Relaxed structures: Bi2Se3 on WSi2N4

In the stack, the two sheets are strained by up to about 3% to share a cell.

The stack (Bi8N36Se12Si18W9), relaxed in r2SCAN+rVV10:
83
Lattice="8.4765 0 0 -4.2382 7.3408 0 0 0 31.3388" pbc="T T F"
N 1.413 0.816 6.955
N 4.238 0.816 6.955
N 7.064 0.816 6.955
N 0 3.263 6.955
N 2.826 3.263 6.955
N 5.651 3.263 6.955
N -1.413 5.71 6.955
N 1.413 5.71 6.955
N 4.238 5.71 6.955
Si 0 1.631 7.477
Si 2.826 1.631 7.477
Si 5.651 1.631 7.477
Si -1.413 4.078 7.476
Si 1.413 4.078 7.476
Si 4.238 4.078 7.477
Si -2.825 6.525 7.477
Si 0 6.525 7.476
Si 2.826 6.525 7.477
N 0 1.631 9.207
N 2.826 1.631 9.207
N 5.651 1.631 9.207
N -1.413 4.078 9.205
N 1.413 4.078 9.206
N 4.238 4.078 9.207
N -2.826 6.526 9.207
N 0 6.526 9.206
N 2.826 6.525 9.207
W 0 0 10.485
W 2.825 0 10.485
W 5.651 0 10.485
W -1.413 2.447 10.484
W 1.413 2.447 10.485
W 4.238 2.447 10.486
W -2.826 4.894 10.484
W 0 4.894 10.483
W 2.826 4.894 10.485
N 0 1.631 11.764
N 2.825 1.631 11.765
N 5.651 1.631 11.765
N -1.413 4.078 11.759
N 1.413 4.079 11.761
N 4.238 4.079 11.765
N -2.826 6.526 11.764
N 0.001 6.526 11.761
N 2.826 6.525 11.765
Si 0 1.631 13.494
Si 2.825 1.631 13.496
Si 5.651 1.631 13.495
Si -1.413 4.078 13.487
Si 1.413 4.078 13.49
Si 4.238 4.078 13.495
Si -2.826 6.525 13.494
Si 0 6.525 13.49
Si 2.826 6.525 13.497
N 1.412 0.815 14.018
N 4.238 0.814 14.017
N 7.064 0.816 14.018
N -0.001 3.264 14.005
N 2.824 3.263 14.017
N 5.653 3.264 14.012
N -1.412 5.708 14.005
N 1.411 5.708 14.012
N 4.239 5.709 14.018
Se 0.311 2.611 17.404
Se 4.545 2.615 17.4
Se -1.814 6.292 17.404
Se 2.433 6.29 17.401
Bi 0.31 0.17 18.918
Bi 4.548 0.171 18.917
Bi -1.811 3.839 18.918
Bi 2.43 3.839 18.916
Se 2.432 1.395 20.837
Se 6.664 1.396 20.837
Se 0.309 5.063 20.835
Se 4.548 5.06 20.837
Bi 0.31 2.618 22.755
Bi 4.549 2.617 22.753
Bi -1.808 6.287 22.755
Bi 2.429 6.287 22.756
Se 0.309 0.169 24.267
Se 4.548 0.168 24.267
Se -1.808 3.841 24.267
Se 2.428 3.841 24.267
